Relaxed structures from a DFT study of H2 adsorbed on hydroxylated α-Al2O3(0001), with 15.3 bridging OH per nm²

They can include metastable forms and reference structures, such as a clean host or a free molecule. Learned potentials proposed many of the starting structures, and made any amorphous part.

A slab (Al49H23O84), relaxed in r2SCAN+rVV10 with the first 35 atoms held:
156
Lattice="12.5758 0 0 -6.2879 10.891 0 0 0 24" pbc="T T F"
Al 0.001 0 5
Al 8.085 1.556 5
Al 3.594 3.112 5
Al -0.897 4.668 5
Al 7.187 6.224 5
Al 2.696 7.78 5
Al -1.796 9.335 5
O 11.002 0.59 5.137
O 1.299 1.069 5.137
O 3.871 1.453 5.137
O 6.511 2.146 5.137
O 9.383 2.625 5.137
O -0.621 3.009 5.137
O 2.019 3.702 5.137
O 4.892 4.181 5.137
O 7.464 4.565 5.137
O -2.472 5.258 5.137
O 0.401 5.737 5.137
O 2.972 6.121 5.137
O 5.612 6.814 5.137
O -4.091 7.293 5.137
O -1.519 7.677 5.137
O 1.121 8.369 5.137
O 3.994 8.848 5.137
O 6.565 9.233 5.137
O -3.37 9.925 5.137
O -0.498 10.404 5.137
O 2.074 10.789 5.137
Al 5.391 1.038 6.002
Al 0.899 2.594 6.002
Al 8.984 4.149 6.002
Al 4.492 5.705 6.002
Al 0.001 7.261 6.002
Al -4.49 8.817 6.002
Al 3.594 10.373 6.002
Al 2.696 0.519 6.281
Al 10.78 2.075 6.281
Al 6.289 3.631 6.281
Al 1.797 5.187 6.281
Al -2.694 6.743 6.281
Al 5.39 8.299 6.281
Al 0.899 9.854 6.281
O 4.275 0.066 7.281
O 6.789 0.559 7.278
O 9.598 0.933 7.279
O -0.216 1.621 7.28
O 2.297 2.115 7.278
O 5.106 2.489 7.279
O 7.868 3.177 7.281
O 10.382 3.671 7.278
O 0.615 4.045 7.279
O 3.377 4.733 7.281
O 5.891 5.227 7.278
O 8.699 5.601 7.279
O -1.114 6.289 7.281
O 1.399 6.782 7.278
O 4.208 7.156 7.279
O 6.97 7.845 7.281
O -3.092 8.338 7.278
O -0.283 8.712 7.279
O 2.479 9.4 7.28
O 4.992 9.894 7.278
O -4.775 10.268 7.279
Al 8.086 1.554 8.15
Al 3.594 3.11 8.151
Al -0.897 4.666 8.151
Al 7.188 6.222 8.151
Al 2.696 7.778 8.151
Al -1.795 9.334 8.151
Al -6.286 10.89 8.151
Al 5.387 1.038 8.611
Al 0.896 2.594 8.612
Al 8.98 4.15 8.611
Al 4.489 5.706 8.611
Al -0.002 7.262 8.612
Al -4.494 8.818 8.611
Al 3.591 10.373 8.611
O 8.359 0.12 9.462
O 11.186 0.478 9.467
O 1.113 0.965 9.466
O 3.869 1.677 9.464
O 6.694 2.034 9.468
O 9.196 2.52 9.466
O -0.623 3.232 9.464
O 2.203 3.59 9.468
O 4.705 4.077 9.466
O 7.462 4.788 9.464
O -2.289 5.145 9.468
O 0.214 5.632 9.466
O 2.97 6.344 9.463
O 5.796 6.701 9.468
O 8.298 7.188 9.466
O -1.521 7.9 9.464
O 1.304 8.257 9.468
O 3.807 8.744 9.466
O 6.564 9.456 9.463
O -3.187 9.813 9.468
O -0.684 10.3 9.466
Al 2.696 0.518 10.387
Al 10.781 2.073 10.387
Al 6.288 3.63 10.386
Al 1.798 5.185 10.387
Al -2.693 6.741 10.387
Al 5.391 8.297 10.387
Al 0.899 9.853 10.387
Al 12.554 0.02 10.722
Al 8.064 1.575 10.719
Al 3.571 3.132 10.722
Al -0.921 4.687 10.723
Al 7.164 6.244 10.722
Al 2.673 7.8 10.722
Al -1.819 9.356 10.722
O 6.939 0.445 11.61
O 9.605 1.098 11.563
O -0.423 1.541 11.628
O 2.447 1.999 11.61
H 0.33 2.157 11.65
O 5.113 2.656 11.569
O 7.665 3.098 11.627
O -2.047 3.555 11.609
H 8.418 3.714 11.643
O 0.621 4.21 11.567
O 3.17 4.653 11.628
O 6.04 5.111 11.609
H 3.922 5.269 11.649
O 8.705 5.766 11.568
O -1.321 6.209 11.628
O 1.548 6.667 11.61
H -0.568 6.823 11.65
O 4.214 7.323 11.568
O 6.763 7.765 11.628
O -2.943 8.222 11.61
H 7.516 8.38 11.649
O -0.277 8.879 11.568
O 2.272 9.321 11.628
O 5.142 9.778 11.61
H 3.025 9.936 11.648
O -4.768 10.434 11.567
O -2.219 10.877 11.628
H 4.822 0.6 11.65
H 7.333 0.162 12.439
H 2.844 1.713 12.436
H -1.66 3.269 12.439
H 6.435 4.829 12.438
H 1.943 6.381 12.437
H -2.547 7.937 12.436
H 5.538 9.493 12.436
H 9.775 1.335 12.474
H 5.272 2.922 12.474
H 0.789 4.467 12.473
H 8.874 6.025 12.473
H 4.381 7.582 12.473
H -0.109 9.139 12.473
H -4.601 10.693 12.473
H 8.017 2.185 13.913
H 8.206 1.864 14.561

A slab (Al49H23O84), relaxed in r2SCAN+rVV10 with the first 35 atoms held:
156
Lattice="12.5758 0 0 -6.2879 10.891 0 0 0 24" pbc="T T F"
Al 0.001 0 5
Al 8.085 1.556 5
Al 3.594 3.112 5
Al -0.897 4.668 5
Al 7.187 6.224 5
Al 2.696 7.78 5
Al -1.796 9.335 5
O 11.002 0.59 5.137
O 1.299 1.069 5.137
O 3.871 1.453 5.137
O 6.511 2.146 5.137
O 9.383 2.625 5.137
O -0.621 3.009 5.137
O 2.019 3.702 5.137
O 4.892 4.181 5.137
O 7.464 4.565 5.137
O -2.472 5.258 5.137
O 0.401 5.737 5.137
O 2.972 6.121 5.137
O 5.612 6.814 5.137
O -4.091 7.293 5.137
O -1.519 7.677 5.137
O 1.121 8.369 5.137
O 3.994 8.848 5.137
O 6.565 9.233 5.137
O -3.37 9.925 5.137
O -0.498 10.404 5.137
O 2.074 10.789 5.137
Al 5.391 1.038 6.002
Al 0.899 2.594 6.002
Al 8.984 4.149 6.002
Al 4.492 5.705 6.002
Al 0.001 7.261 6.002
Al -4.49 8.817 6.002
Al 3.594 10.373 6.002
Al 2.696 0.519 6.281
Al 10.78 2.075 6.281
Al 6.289 3.631 6.281
Al 1.797 5.187 6.281
Al -2.694 6.743 6.281
Al 5.391 8.299 6.281
Al 0.899 9.854 6.28
O 4.275 0.066 7.28
O 6.789 0.559 7.278
O 9.598 0.933 7.279
O -0.216 1.621 7.281
O 2.297 2.115 7.278
O 5.106 2.489 7.279
O 7.869 3.177 7.281
O 10.382 3.671 7.278
O 0.615 4.045 7.279
O 3.377 4.733 7.28
O 5.891 5.227 7.278
O 8.7 5.601 7.279
O -1.114 6.289 7.28
O 1.399 6.783 7.278
O 4.208 7.156 7.279
O 6.97 7.845 7.28
O -3.092 8.338 7.278
O -0.283 8.712 7.279
O 2.479 9.401 7.28
O 4.992 9.894 7.278
O -4.775 10.268 7.279
Al 8.086 1.555 8.151
Al 3.595 3.11 8.151
Al -0.897 4.666 8.151
Al 7.188 6.222 8.151
Al 2.696 7.778 8.15
Al -1.795 9.334 8.15
Al -6.286 10.89 8.151
Al 5.387 1.038 8.611
Al 0.896 2.594 8.611
Al 8.98 4.15 8.611
Al 4.489 5.706 8.611
Al -0.002 7.262 8.611
Al -4.494 8.818 8.611
Al 3.591 10.374 8.611
O 8.359 0.121 9.464
O 11.185 0.478 9.468
O 1.112 0.965 9.466
O 3.869 1.677 9.463
O 6.694 2.034 9.467
O 9.197 2.52 9.466
O -0.623 3.233 9.463
O 2.203 3.59 9.468
O 4.705 4.076 9.466
O 7.462 4.788 9.463
O -2.288 5.146 9.468
O 0.214 5.633 9.466
O 2.97 6.344 9.463
O 5.796 6.701 9.467
O 8.298 7.188 9.466
O -1.521 7.9 9.463
O 1.304 8.257 9.469
O 3.808 8.743 9.465
O 6.564 9.456 9.463
O -3.187 9.813 9.467
O -0.685 10.3 9.465
Al 2.696 0.518 10.386
Al 10.781 2.074 10.387
Al 6.289 3.629 10.386
Al 1.798 5.186 10.387
Al -2.694 6.741 10.386
Al 5.392 8.297 10.385
Al 0.898 9.853 10.388
Al 12.554 0.021 10.722
Al 8.063 1.576 10.722
Al 3.571 3.132 10.722
Al -0.92 4.688 10.722
Al 7.164 6.244 10.722
Al 2.675 7.798 10.72
Al -1.819 9.355 10.721
O 6.935 0.444 11.607
H 4.822 0.6 11.647
O 9.604 1.099 11.567
O -0.423 1.542 11.628
O 2.446 1.999 11.61
H 0.33 2.156 11.649
O 5.112 2.656 11.568
O 7.661 3.097 11.628
O -2.045 3.555 11.61
H 8.415 3.712 11.649
O 0.621 4.212 11.568
O 3.17 4.654 11.628
O 6.04 5.111 11.61
H 3.924 5.268 11.648
O 8.706 5.767 11.567
O -1.321 6.21 11.628
O 1.55 6.669 11.612
O 4.216 7.322 11.566
O 6.764 7.765 11.628
O -2.943 8.223 11.61
H 7.517 8.38 11.649
O -0.278 8.881 11.569
O 2.277 9.322 11.625
O 5.142 9.778 11.61
H 3.029 9.939 11.643
O -4.769 10.434 11.567
O -2.22 10.877 11.627
H -0.569 6.825 11.652
H 7.31 0.17 12.447
H 2.843 1.714 12.436
H -1.65 3.27 12.437
H 6.437 4.825 12.436
H 1.947 6.38 12.437
H -2.547 7.938 12.436
H 5.538 9.492 12.435
H 9.771 1.355 12.474
H 5.279 2.915 12.473
H 0.788 4.471 12.473
H 8.874 6.025 12.473
H 4.387 7.576 12.472
H -0.125 9.142 12.477
H -4.6 10.693 12.473
H 1.533 9.186 13.935
H 1.168 9.272 14.582

A slab (Al49H23O84), relaxed in r2SCAN+rVV10 with the first 35 atoms held:
156
Lattice="12.5758 0 0 -6.2879 10.891 0 0 0 24" pbc="T T F"
Al 0.001 0 5
Al 8.085 1.556 5
Al 3.594 3.112 5
Al -0.897 4.668 5
Al 7.187 6.224 5
Al 2.696 7.78 5
Al -1.796 9.335 5
O 11.002 0.59 5.137
O 1.299 1.069 5.137
O 3.871 1.453 5.137
O 6.511 2.146 5.137
O 9.383 2.625 5.137
O -0.621 3.009 5.137
O 2.019 3.702 5.137
O 4.892 4.181 5.137
O 7.464 4.565 5.137
O -2.472 5.258 5.137
O 0.401 5.737 5.137
O 2.972 6.121 5.137
O 5.612 6.814 5.137
O -4.091 7.293 5.137
O -1.519 7.677 5.137
O 1.121 8.369 5.137
O 3.994 8.848 5.137
O 6.565 9.233 5.137
O -3.37 9.925 5.137
O -0.498 10.404 5.137
O 2.074 10.789 5.137
Al 5.391 1.038 6.002
Al 0.899 2.594 6.002
Al 8.984 4.149 6.002
Al 4.492 5.705 6.002
Al 0.001 7.261 6.002
Al -4.49 8.817 6.002
Al 3.594 10.373 6.002
Al 2.696 0.519 6.281
Al 10.78 2.075 6.281
Al 6.289 3.631 6.281
Al 1.797 5.187 6.281
Al -2.694 6.743 6.281
Al 5.39 8.299 6.281
Al 0.899 9.854 6.281
O 4.275 0.066 7.281
O 6.789 0.559 7.278
O 9.598 0.933 7.279
O -0.216 1.621 7.281
O 2.297 2.115 7.278
O 5.107 2.489 7.279
O 7.868 3.177 7.281
O 10.382 3.671 7.278
O 0.615 4.045 7.279
O 3.377 4.733 7.281
O 5.89 5.227 7.278
O 8.7 5.601 7.279
O -1.114 6.289 7.28
O 1.399 6.783 7.278
O 4.208 7.156 7.279
O 6.97 7.845 7.281
O -3.092 8.339 7.278
O -0.283 8.712 7.279
O 2.479 9.401 7.28
O 4.992 9.894 7.278
O -4.774 10.268 7.279
Al 8.086 1.554 8.151
Al 3.595 3.111 8.15
Al -0.897 4.667 8.151
Al 7.188 6.222 8.151
Al 2.696 7.778 8.151
Al -1.795 9.334 8.151
Al -6.286 10.89 8.151
Al 5.388 1.038 8.611
Al 0.896 2.594 8.612
Al 8.98 4.15 8.611
Al 4.489 5.706 8.611
Al -0.002 7.262 8.611
Al -4.494 8.818 8.611
Al 3.591 10.373 8.611
O 8.36 0.121 9.463
O 11.186 0.478 9.468
O 1.112 0.965 9.466
O 3.869 1.677 9.463
O 6.695 2.034 9.467
O 9.197 2.52 9.466
O -0.623 3.233 9.463
O 2.203 3.59 9.469
O 4.706 4.076 9.465
O 7.462 4.789 9.463
O -2.289 5.146 9.467
O 0.214 5.632 9.465
O 2.97 6.344 9.464
O 5.796 6.701 9.468
O 8.298 7.188 9.466
O -1.521 7.9 9.463
O 1.305 8.258 9.467
O 3.807 8.744 9.466
O 6.564 9.456 9.463
O -3.187 9.813 9.468
O -0.685 10.3 9.466
Al 2.696 0.518 10.387
Al 10.781 2.074 10.386
Al 6.29 3.629 10.385
Al 1.797 5.185 10.388
Al -2.694 6.741 10.386
Al 5.391 8.297 10.387
Al 0.899 9.853 10.386
Al 12.554 0.021 10.722
Al 8.063 1.576 10.722
Al 3.573 3.131 10.72
Al -0.92 4.688 10.721
Al 7.164 6.244 10.722
Al 2.673 7.8 10.722
Al -1.819 9.356 10.722
O 6.938 0.443 11.61
H 4.822 0.601 11.648
O 9.604 1.099 11.567
O -0.423 1.542 11.628
O 2.448 2.001 11.611
O 5.114 2.654 11.566
O 7.662 3.098 11.628
O -2.045 3.555 11.61
H 8.415 3.712 11.649
O 0.62 4.213 11.57
O 3.175 4.654 11.625
O 6.04 5.111 11.61
H 3.927 5.272 11.643
O 8.706 5.767 11.567
O -1.321 6.21 11.627
O 1.545 6.668 11.606
H -0.568 6.824 11.647
O 4.214 7.322 11.567
O 6.763 7.765 11.628
O -2.943 8.223 11.61
H 7.517 8.38 11.649
O -0.278 8.879 11.568
O 2.272 9.321 11.628
O 5.141 9.778 11.61
H 3.025 9.935 11.649
O -4.769 10.436 11.568
O -2.22 10.877 11.628
H 0.33 2.157 11.651
H 7.336 0.157 12.436
H 2.846 1.712 12.436
H -1.648 3.27 12.436
H 6.437 4.825 12.435
H 1.916 6.396 12.448
H -2.547 7.937 12.436
H 5.537 9.493 12.437
H 9.772 1.357 12.473
H 5.286 2.908 12.472
H 0.775 4.475 12.477
H 8.874 6.025 12.473
H 4.381 7.578 12.474
H -0.111 9.14 12.473
H -4.601 10.694 12.473
H 2.432 4.626 13.942
H 2.057 4.754 14.576

A slab (Al49H23O84), relaxed in r2SCAN+rVV10 with the first 35 atoms held:
156
Lattice="12.5758 0 0 -6.2879 10.891 0 0 0 24" pbc="T T F"
Al 0.001 0 5
Al 8.085 1.556 5
Al 3.594 3.112 5
Al -0.897 4.668 5
Al 7.187 6.224 5
Al 2.696 7.78 5
Al -1.796 9.335 5
O 11.002 0.59 5.137
O 1.299 1.069 5.137
O 3.871 1.453 5.137
O 6.511 2.146 5.137
O 9.383 2.625 5.137
O -0.621 3.009 5.137
O 2.019 3.702 5.137
O 4.892 4.181 5.137
O 7.464 4.565 5.137
O -2.472 5.258 5.137
O 0.401 5.737 5.137
O 2.972 6.121 5.137
O 5.612 6.814 5.137
O -4.091 7.293 5.137
O -1.519 7.677 5.137
O 1.121 8.369 5.137
O 3.994 8.848 5.137
O 6.565 9.233 5.137
O -3.37 9.925 5.137
O -0.498 10.404 5.137
O 2.074 10.789 5.137
Al 5.391 1.038 6.002
Al 0.899 2.594 6.002
Al 8.984 4.149 6.002
Al 4.492 5.705 6.002
Al 0.001 7.261 6.002
Al -4.49 8.817 6.002
Al 3.594 10.373 6.002
Al 2.696 0.519 6.281
Al 10.78 2.075 6.281
Al 6.289 3.631 6.281
Al 1.797 5.187 6.281
Al -2.694 6.743 6.281
Al 5.391 8.299 6.281
Al 0.899 9.854 6.281
O 4.275 0.066 7.281
O 6.789 0.559 7.278
O 9.598 0.933 7.279
O -0.216 1.621 7.281
O 2.297 2.115 7.278
O 5.106 2.489 7.279
O 7.868 3.177 7.281
O 10.382 3.671 7.278
O 0.615 4.045 7.279
O 3.377 4.733 7.28
O 5.891 5.227 7.278
O 8.7 5.601 7.279
O -1.114 6.289 7.281
O 1.399 6.783 7.278
O 4.208 7.156 7.279
O 6.97 7.845 7.281
O -3.092 8.338 7.278
O -0.283 8.712 7.279
O 2.479 9.401 7.28
O 4.992 9.894 7.278
O -4.775 10.268 7.279
Al 2.696 7.778 8.15
Al 8.086 1.555 8.151
Al 3.594 3.111 8.151
Al -0.897 4.666 8.151
Al 7.188 6.222 8.151
Al -1.795 9.334 8.151
Al -6.286 10.89 8.151
Al 5.387 1.039 8.611
Al 0.896 2.594 8.612
Al 8.98 4.15 8.612
Al 4.489 5.706 8.611
Al -0.002 7.262 8.612
Al -4.494 8.818 8.612
Al 3.591 10.373 8.611
O 8.36 0.121 9.464
O 11.185 0.478 9.468
O 1.112 0.964 9.466
O 3.869 1.677 9.464
O 6.694 2.034 9.468
O 9.197 2.52 9.466
O -0.623 3.233 9.464
O 2.203 3.59 9.468
O 4.705 4.076 9.466
O 7.462 4.788 9.463
O -2.288 5.146 9.468
O 0.214 5.632 9.466
O 2.97 6.344 9.462
O 5.796 6.701 9.467
O 8.299 7.188 9.466
O -1.521 7.9 9.464
O 1.304 8.258 9.468
O 3.807 8.743 9.466
O 6.563 9.456 9.464
O -3.187 9.813 9.468
O -0.684 10.3 9.466
Al 2.696 0.518 10.387
Al 10.781 2.074 10.387
Al 6.289 3.63 10.387
Al 1.798 5.185 10.387
Al -2.693 6.741 10.387
Al 5.391 8.297 10.387
Al 0.899 9.853 10.386
Al 12.554 0.02 10.723
Al 8.063 1.577 10.722
Al 3.571 3.132 10.722
Al -0.92 4.688 10.723
Al 7.164 6.244 10.722
Al 2.674 7.798 10.719
Al -1.819 9.355 10.722
O 6.938 0.443 11.61
H 4.821 0.602 11.649
O 9.604 1.099 11.568
O -0.423 1.541 11.629
O 2.446 1.999 11.61
H 0.33 2.156 11.65
O 5.112 2.655 11.568
O 7.662 3.098 11.628
O -2.045 3.555 11.61
H 8.415 3.712 11.65
O 0.621 4.212 11.568
O 3.17 4.653 11.628
O 6.04 5.111 11.61
H 3.922 5.269 11.649
O 8.706 5.767 11.568
O -1.321 6.209 11.629
O 1.549 6.668 11.61
O 4.215 7.321 11.564
O 6.763 7.765 11.628
O -2.943 8.223 11.61
O -0.277 8.88 11.569
O 2.275 9.322 11.627
O 5.139 9.779 11.609
H 3.029 9.937 11.644
O -4.769 10.434 11.568
O -2.219 10.877 11.628
H -0.568 6.824 11.65
H 7.516 8.38 11.65
H 7.333 0.161 12.438
H 2.842 1.714 12.437
H -1.648 3.269 12.437
H 6.436 4.825 12.436
H 1.942 6.387 12.44
H -2.546 7.937 12.436
H 5.527 9.493 12.439
H 9.772 1.358 12.473
H 5.279 2.915 12.473
H 0.789 4.471 12.474
H 8.873 6.026 12.473
H 4.384 7.561 12.475
H -0.118 9.146 12.474
H -4.601 10.691 12.474
H 2.561 8.383 13.908
H 2.723 8.058 14.561
